Relaxed structures from a DFT study of these cases:
- rutile TiO2 with 2 In for Ti and 1 O vacancy in 12 formula units; lowest arrangement found, stress-free
- anatase TiO2 with 2 In for Ti and 1 O vacancy in 12 formula units; lowest arrangement found, stress-free
- α-PbO2-type TiO2 with 2 In for Ti and 1 O vacancy in 12 formula units; lowest arrangement found, stress-free

They can include metastable forms, forms that only their symmetry keeps from distorting, and reference structures, such as a clean host or a free molecule. Many lattices were held, and may come from another functional. Learned potentials proposed many of the starting structures, and made any amorphous part.

A crystal, started in the rutile structure (In2Ti10O23), loosely relaxed in PBEsol with the lattice free:
{"group": "Pm", "cell": {"a": 6.748, "b": 6.429, "c": 9.097, "beta": 90.38}, "sites": [["In", "1a", 0.5209, 0, 0.1688], ["In", "1b", 0.0006, 0.5, 0.8281], ["O", "1a", 0.1731, 0, 0.4961], ["O", "1a", 0.2017, 0, 0.8371], ["O", "1a", 0.203, 0, 0.164], ["O", "1a", 0.8211, 0, 0.8316], ["O", "1a", 0.831, 0, 0.1675], ["O", "1b", 0.3003, 0.5, 0.5005], ["O", "1b", 0.3152, 0.5, 0.8295], ["O", "1b", 0.318, 0.5, 0.1702], ["O", "1b", 0.6868, 0.5, 0.8255], ["O", "1b", 0.6927, 0.5, 0.5024], ["O", "1b", 0.6956, 0.5, 0.1604], ["O", "2c", 0.0053, 0.2956, 0.0157], ["O", "2c", 0.5026, 0.1904, 0.6628], ["O", "2c", 0.511, 0.2023, 0.9807], ["O", "2c", 0.5112, 0.1982, 0.3577], ["O", "2c", 0.9901, 0.2839, 0.6434], ["O", "2c", 0.9923, 0.3004, 0.3336], ["Ti", "1a", 0.0024, 0, 0.9988], ["Ti", "1a", 0.0305, 0, 0.3074], ["Ti", "1a", 0.0315, 0, 0.6871], ["Ti", "1a", 0.4439, 0, 0.504], ["Ti", "1a", 0.5321, 0, 0.8298], ["Ti", "1b", 0.4691, 0.5, 0.3502], ["Ti", "1b", 0.4845, 0.5, 0.0064], ["Ti", "1b", 0.5059, 0.5, 0.6787], ["Ti", "1b", 0.9636, 0.5, 0.1659], ["Ti", "1b", 0.9665, 0.5, 0.493]]}

A crystal, started in the rutile structure (In2Ti10O23), relaxed in PBEsol with the lattice free:
{"group": "Pm", "cell": {"a": 6.745, "b": 6.417, "c": 9.102, "beta": 90.1}, "sites": [["In", "1a", 0.4945, 0, 0.836], ["In", "1b", 0.02, 0.5, 0.8347], ["O", "1a", 0.178, 0, 0.8372], ["O", "1a", 0.1926, 0, 0.17], ["O", "1a", 0.1951, 0, 0.498], ["O", "1a", 0.8012, 0, 0.1722], ["O", "1a", 0.8105, 0, 0.4939], ["O", "1a", 0.8139, 0, 0.833], ["O", "1b", 0.3171, 0.5, 0.4955], ["O", "1b", 0.3334, 0.5, 0.8328], ["O", "1b", 0.6714, 0.5, 0.1734], ["O", "1b", 0.6992, 0.5, 0.8274], ["O", "1b", 0.7068, 0.5, 0.5001], ["O", "2c", 0.0023, 0.3014, 0.0237], ["O", "2c", 0.0067, 0.3084, 0.3286], ["O", "2c", 0.0109, 0.2982, 0.6472], ["O", "2c", 0.4905, 0.2014, 0.3316], ["O", "2c", 0.4906, 0.2147, 0.0219], ["O", "2c", 0.5013, 0.2053, 0.6487], ["Ti", "1a", 0.0032, 0, 0.9937], ["Ti", "1a", 0.4601, 0, 0.4977], ["Ti", "1a", 0.4665, 0, 0.1737], ["Ti", "1a", 0.9704, 0, 0.3243], ["Ti", "1a", 0.9793, 0, 0.6589], ["Ti", "1b", 0.0357, 0.5, 0.4957], ["Ti", "1b", 0.5042, 0.5, 0.6686], ["Ti", "1b", 0.5305, 0.5, 0.9795], ["Ti", "1b", 0.5314, 0.5, 0.3597], ["Ti", "1b", 0.942, 0.5, 0.174]]}

A crystal, started in the rutile structure (In2Ti10O23), relaxed in r2SCAN+rVV10 with the lattice free:
{"group": "Pm", "cell": {"a": 6.708, "b": 6.412, "c": 9.129, "beta": 90.13}, "sites": [["In", "1a", 0.4945, 0, 0.8361], ["In", "1b", 0.019, 0.5, 0.8345], ["O", "1a", 0.1781, 0, 0.8364], ["O", "1a", 0.1932, 0, 0.1699], ["O", "1a", 0.1952, 0, 0.4978], ["O", "1a", 0.7999, 0, 0.1723], ["O", "1a", 0.8082, 0, 0.4934], ["O", "1a", 0.8132, 0, 0.8336], ["O", "1b", 0.3164, 0.5, 0.4962], ["O", "1b", 0.3321, 0.5, 0.8317], ["O", "1b", 0.6726, 0.5, 0.173], ["O", "1b", 0.6991, 0.5, 0.8284], ["O", "1b", 0.7075, 0.5, 0.4992], ["O", "2c", 0.004, 0.3016, 0.0232], ["O", "2c", 0.0076, 0.3083, 0.3284], ["O", "2c", 0.0096, 0.2982, 0.6477], ["O", "2c", 0.4891, 0.2146, 0.0213], ["O", "2c", 0.4901, 0.2019, 0.3316], ["O", "2c", 0.502, 0.2051, 0.6493], ["Ti", "1a", 0.0043, 0, 0.9949], ["Ti", "1a", 0.4629, 0, 0.4983], ["Ti", "1a", 0.4696, 0, 0.1735], ["Ti", "1a", 0.9711, 0, 0.3254], ["Ti", "1a", 0.9797, 0, 0.6598], ["Ti", "1b", 0.0328, 0.5, 0.4963], ["Ti", "1b", 0.5037, 0.5, 0.6681], ["Ti", "1b", 0.5289, 0.5, 0.9798], ["Ti", "1b", 0.5306, 0.5, 0.3589], ["Ti", "1b", 0.9445, 0.5, 0.1733]]}

A crystal, started in the rutile structure (In2Ti10O23), relaxed in LDA with the lattice free:
{"group": "Pm", "cell": {"a": 6.641, "b": 6.374, "c": 9.036, "beta": 90.16}, "sites": [["In", "1a", 0.4932, 0, 0.8356], ["In", "1b", 0.0192, 0.5, 0.8346], ["O", "1a", 0.1767, 0, 0.8357], ["O", "1a", 0.1926, 0, 0.17], ["O", "1a", 0.1938, 0, 0.4957], ["O", "1a", 0.7996, 0, 0.1708], ["O", "1a", 0.8062, 0, 0.4939], ["O", "1a", 0.8121, 0, 0.834], ["O", "1b", 0.3168, 0.5, 0.495], ["O", "1b", 0.332, 0.5, 0.8323], ["O", "1b", 0.6707, 0.5, 0.1726], ["O", "1b", 0.7, 0.5, 0.8267], ["O", "1b", 0.7092, 0.5, 0.5009], ["O", "2c", 0.0039, 0.3015, 0.0238], ["O", "2c", 0.0065, 0.3077, 0.3285], ["O", "2c", 0.0107, 0.2975, 0.6472], ["O", "2c", 0.4901, 0.2147, 0.0214], ["O", "2c", 0.4921, 0.202, 0.3313], ["O", "2c", 0.5006, 0.2054, 0.6483], ["Ti", "1a", 0.0024, 0, 0.9981], ["Ti", "1a", 0.4646, 0, 0.4971], ["Ti", "1a", 0.4722, 0, 0.1729], ["Ti", "1a", 0.9718, 0, 0.3279], ["Ti", "1a", 0.9813, 0, 0.6624], ["Ti", "1b", 0.0313, 0.5, 0.4959], ["Ti", "1b", 0.5035, 0.5, 0.6677], ["Ti", "1b", 0.5301, 0.5, 0.9795], ["Ti", "1b", 0.531, 0.5, 0.3593], ["Ti", "1b", 0.9438, 0.5, 0.1739]]}

A crystal, started in the columbite structure (2 In, 23 O and 10 Ti atoms), loosely relaxed in PBEsol with the lattice free:
35
Lattice="4.6395 -0.0173 -5.0138 4.5558 5.5612 -0.058 4.6063 -5.6548 4.9639" pbc="T T T"
In 6.885 3.7 -3.756
O 5.809 1.968 -2.899
O 3.812 0.392 -2.265
O 7.914 -2.084 -2.186
O 8.114 0.603 -2.188
O 7.977 3.323 -1.972
Ti 6.827 1.675 -1.371
Ti 9.233 -1.017 -1.297
Ti 11.419 1.771 -1.324
Ti 4.453 -1.004 -1.065
O 10.351 -2.207 -0.569
O 5.886 -2.107 -0.489
O 10.233 0.605 -0.504
O 5.65 0.593 -0.426
O 5.835 3.367 -0.437
O 1.028 0.568 -0.286
O 7.925 -3.421 0.312
O 8.165 -0.706 0.332
O 12.84 -0.684 0.271
O 7.951 1.998 0.324
O 3.491 -0.704 0.432
O 3.45 2.068 0.415
Ti 9.088 -4.608 1.017
Ti 7.059 3.319 1.073
Ti 6.869 -1.767 1.179
Ti 9.242 0.785 1.299
Ti 4.548 0.939 1.259
O 5.821 -3.434 1.854
O 5.63 -0.676 2.046
O 5.784 2.169 2.027
O 10.206 -0.583 2.164
O 7.995 -2.107 2.759
O 8.066 0.743 2.824
In 6.966 -3.876 3.588
Ti 9.233 -1.089 3.772

A crystal, started in the columbite structure (2 In, 23 O and 10 Ti atoms), loosely relaxed in PBEsol with the lattice free:
35
Lattice="4.5919 -0.0141 -5.0006 4.5399 5.5571 -0.0322 4.6356 -5.6649 5.0251" pbc="T T T"
In 6.799 3.7 -3.708
Ti 4.872 0.51 -3.587
O 5.737 -0.882 -2.839
O 5.776 1.985 -2.806
O 7.912 -2.232 -2.089
O 3.667 0.385 -2.132
O 8.061 0.581 -2.107
O 7.97 3.286 -1.918
Ti 11.262 1.732 -1.467
Ti 4.599 -1.098 -1.197
Ti 9.106 -1.066 -1.184
Ti 6.827 1.677 -1.238
O 10.254 -2.246 -0.466
O 5.984 -2.232 -0.387
O 10.172 0.595 -0.433
O 5.788 3.406 -0.415
O 1.005 0.582 -0.31
O 5.641 0.559 -0.33
O 12.733 -0.63 0.348
O 3.564 -0.754 0.439
O 8.12 -0.739 0.421
O 7.868 2.021 0.433
O 3.404 2.079 0.453
Ti 2.416 -2.047 1.157
Ti 4.433 0.85 1.216
Ti 6.762 -1.704 1.336
Ti 9.223 0.825 1.293
O 5.976 -3.468 1.81
O 5.753 2.029 2.04
O 5.587 -0.667 2.167
O 10.15 -0.565 2.204
O 7.966 -2.104 2.794
O 8.095 0.707 2.913
In 6.948 -3.855 3.665
Ti 9.183 -1.027 3.818

A crystal, started in the columbite structure (2 In, 23 O and 10 Ti atoms), loosely relaxed in PBEsol with the lattice free:
35
Lattice="4.5511 -0.0446 -4.9174 4.5549 5.5414 0.0534 4.732 -5.6399 5.0342" pbc="T T T"
Ti 6.927 3.596 -3.751
Ti 4.395 1.001 -3.723
O 5.737 2.115 -2.871
O 5.57 -0.637 -2.843
O 3.47 0.656 -2.054
O 7.915 3.339 -2.053
O 7.983 -2.137 -1.959
O 8.091 0.611 -1.836
Ti 6.711 1.732 -1.383
Ti 11.56 1.72 -1.161
Ti 4.588 -1.092 -1.149
Ti 9.224 -1.034 -1.085
O 5.656 0.531 -0.499
O 5.817 -2.18 -0.321
O 10.452 -2.154 -0.265
O 10.242 0.633 -0.271
O 1.039 0.726 -0.334
O 6.097 3.146 -0.162
O 3.302 2.262 0.276
O 3.545 -0.811 0.406
O 7.996 -3.484 0.452
O 8.179 -0.681 0.56
O 12.724 -0.684 0.674
In 4.623 0.946 1.285
Ti 6.902 -1.876 1.352
Ti 2.247 -1.711 1.447
Ti 9.485 0.554 1.484
O 5.902 -3.531 2.115
O 10.423 -0.791 2.183
O 5.726 -0.747 2.222
O 6.062 2.177 2.184
O 7.924 -2.271 2.88
O 8.205 0.666 2.922
Ti 6.97 -3.824 3.728
In 9.37 -1.223 3.97

A crystal, started in the columbite structure (2 In, 23 O and 10 Ti atoms), loosely relaxed in PBEsol with the lattice free:
35
Lattice="4.5535 -0.0315 -4.9292 4.5774 5.536 0.0573 4.7083 -5.5927 5.0367" pbc="T T T"
Ti 4.368 1.008 -3.698
Ti 6.976 3.573 -3.73
O 5.566 -0.6 -2.798
O 5.742 2.124 -2.83
O 7.858 -2.252 -2.145
O 8.083 0.679 -2.077
O 3.5 0.666 -2.037
O 7.929 3.341 -1.954
Ti 6.742 1.762 -1.397
Ti 11.527 1.774 -1.211
Ti 4.555 -1.022 -1.127
In 9.194 -0.997 -1.124
O 5.626 0.63 -0.384
O 5.822 -2.103 -0.35
O 1.053 0.695 -0.299
O 10.612 -2.245 -0.189
O 10.219 0.77 -0.213
O 6.11 3.203 -0.192
O 7.979 -3.428 0.405
O 3.427 2.138 0.408
O 3.553 -0.688 0.452
O 8.112 -0.561 0.649
O 12.751 -0.655 0.712
Ti 6.923 -1.825 1.334
Ti 4.686 0.941 1.26
Ti 2.2 -1.662 1.383
Ti 9.5 0.629 1.522
O 5.711 -0.621 2.016
O 5.883 2.092 2.112
O 5.876 -3.48 2.208
O 10.445 -0.746 2.164
O 7.926 -2.247 2.883
O 8.177 0.659 2.979
Ti 6.937 -3.764 3.813
In 9.333 -1.143 3.944

A crystal, started in the columbite structure (2 In, 23 O and 10 Ti atoms), loosely relaxed in PBEsol with the lattice free:
35
Lattice="4.6077 -0.0341 -5.006 4.5299 5.5435 -0.0335 4.6196 -5.6478 4.9789" pbc="T T T"
Ti 4.634 0.925 -3.871
In 6.95 3.686 -3.681
O 5.679 -0.753 -2.93
O 5.759 2.06 -2.875
O 3.578 0.505 -2.198
O 8.001 0.69 -2.19
O 7.946 -2.164 -2.122
O 7.986 3.31 -1.931
Ti 8.891 -0.665 -1.443
Ti 11.464 1.69 -1.332
Ti 4.703 -1.052 -1.245
Ti 6.798 1.92 -1.165
O 5.847 -2.242 -0.529
O 5.633 0.603 -0.415
O 10.238 0.586 -0.442
O 1.086 0.685 -0.413
O 5.793 3.407 -0.434
O 8.066 -3.55 0.294
O 8.248 -0.679 0.305
O 12.787 -0.686 0.277
O 3.294 2.032 0.333
O 3.559 -0.716 0.379
O 7.878 2.031 0.407
Ti 4.619 0.926 1.155
Ti 9.149 0.852 1.229
In 6.884 -1.905 1.285
Ti 2.332 -1.816 1.282
O 5.807 2.074 2.03
O 10.097 -0.724 2.1
O 5.847 -3.6 2.19
O 5.505 -0.565 2.151
O 8.062 0.564 2.828
O 7.832 -2.274 3.158
Ti 7.073 -4.064 3.621
Ti 9.148 -1.054 3.701

A crystal, started in the columbite structure (2 In, 23 O and 10 Ti atoms), relaxed in PBEsol with the lattice free:
35
Lattice="4.6222 -0.0458 -4.9804 4.5535 5.5272 -0.0122 4.6537 -5.6209 4.9583" pbc="T T T"
In 6.859 3.713 -3.794
Ti 4.914 0.583 -3.624
O 5.808 2.036 -2.853
O 5.732 -0.79 -2.844
O 7.953 -2.177 -2.15
O 3.59 0.59 -2.138
O 8.09 0.638 -2.122
O 7.997 3.36 -1.971
In 11.338 1.696 -1.353
Ti 6.869 1.72 -1.27
Ti 9.134 -1.089 -1.16
Ti 4.609 -1.058 -1.142
O 10.316 -2.309 -0.586
O 5.628 0.611 -0.4
O 1.117 0.697 -0.375
O 5.817 3.455 -0.448
O 5.877 -2.165 -0.283
O 10.113 0.427 -0.326
O 12.815 -0.505 0.281
O 3.339 2.087 0.256
O 8.094 -0.844 0.437
O 3.553 -0.707 0.405
O 7.885 2.026 0.412
Ti 2.37 -1.998 1.13
Ti 4.468 0.96 1.192
Ti 9.213 0.839 1.282
Ti 6.746 -1.691 1.417
O 6.009 -3.479 1.936
O 5.669 2.15 1.873
O 5.582 -0.573 2.15
O 10.196 -0.614 2.146
O 8.189 0.543 2.832
O 7.935 -2.194 2.872
Ti 7.004 -3.892 3.585
Ti 9.204 -1.012 3.688

A crystal, started in the columbite structure (2 In, 23 O and 10 Ti atoms), loosely relaxed in r2SCAN+rVV10 with the lattice free:
35
Lattice="4.6203 -0.0446 -4.9864 4.5539 5.5233 -0.0114 4.6442 -5.6081 4.9584" pbc="T T T"
In 6.859 3.719 -3.802
Ti 4.907 0.599 -3.636
O 5.725 -0.777 -2.854
O 5.802 2.043 -2.859
O 7.948 -2.182 -2.154
O 3.585 0.588 -2.138
O 8.081 0.637 -2.125
O 7.994 3.357 -1.981
Ti 6.863 1.727 -1.271
In 11.339 1.693 -1.345
Ti 9.124 -1.082 -1.168
Ti 4.599 -1.054 -1.149
O 10.301 -2.306 -0.585
O 5.629 0.609 -0.398
O 1.122 0.688 -0.378
O 5.812 3.446 -0.445
O 5.869 -2.164 -0.292
O 10.111 0.426 -0.327
O 12.797 -0.482 0.272
O 3.34 2.095 0.263
O 8.084 -0.836 0.43
O 3.546 -0.702 0.403
O 7.885 2.034 0.408
Ti 2.362 -1.986 1.14
Ti 4.472 0.967 1.195
Ti 9.202 0.847 1.275
Ti 6.737 -1.686 1.407
O 6.002 -3.473 1.933
O 5.669 2.151 1.888
O 10.192 -0.609 2.146
O 5.581 -0.568 2.152
O 8.178 0.545 2.823
O 7.927 -2.186 2.867
Ti 6.999 -3.874 3.589
Ti 9.2 -0.999 3.682

A crystal, started in the columbite structure (2 In, 23 O and 10 Ti atoms), loosely relaxed in LDA with the lattice free:
35
Lattice="4.5865 -0.0379 -4.9472 4.521 5.4741 -0.0178 4.6008 -5.5559 4.9178" pbc="T T T"
In 6.807 3.685 -3.776
Ti 4.862 0.59 -3.597
O 5.686 -0.775 -2.823
O 5.757 2.029 -2.842
O 7.889 -2.15 -2.141
O 3.564 0.579 -2.12
O 8.025 0.633 -2.107
O 7.932 3.328 -1.967
Ti 6.804 1.721 -1.26
In 11.248 1.693 -1.347
Ti 9.056 -1.056 -1.167
Ti 4.565 -1.031 -1.139
O 10.24 -2.28 -0.606
O 5.774 3.412 -0.456
O 5.579 0.611 -0.397
O 1.102 0.686 -0.371
O 5.834 -2.132 -0.288
O 10.037 0.432 -0.332
O 3.309 2.072 0.249
O 12.692 -0.477 0.263
O 8.034 -0.818 0.425
O 3.515 -0.692 0.4
O 7.822 2.013 0.399
Ti 2.339 -1.966 1.131
Ti 4.424 0.952 1.189
Ti 9.126 0.841 1.256
Ti 6.69 -1.663 1.397
O 5.945 -3.428 1.913
O 5.625 2.137 1.857
O 5.529 -0.554 2.128
O 10.114 -0.592 2.126
O 7.868 -2.17 2.836
O 8.108 0.538 2.799
Ti 6.918 -3.839 3.554
Ti 9.118 -0.989 3.65
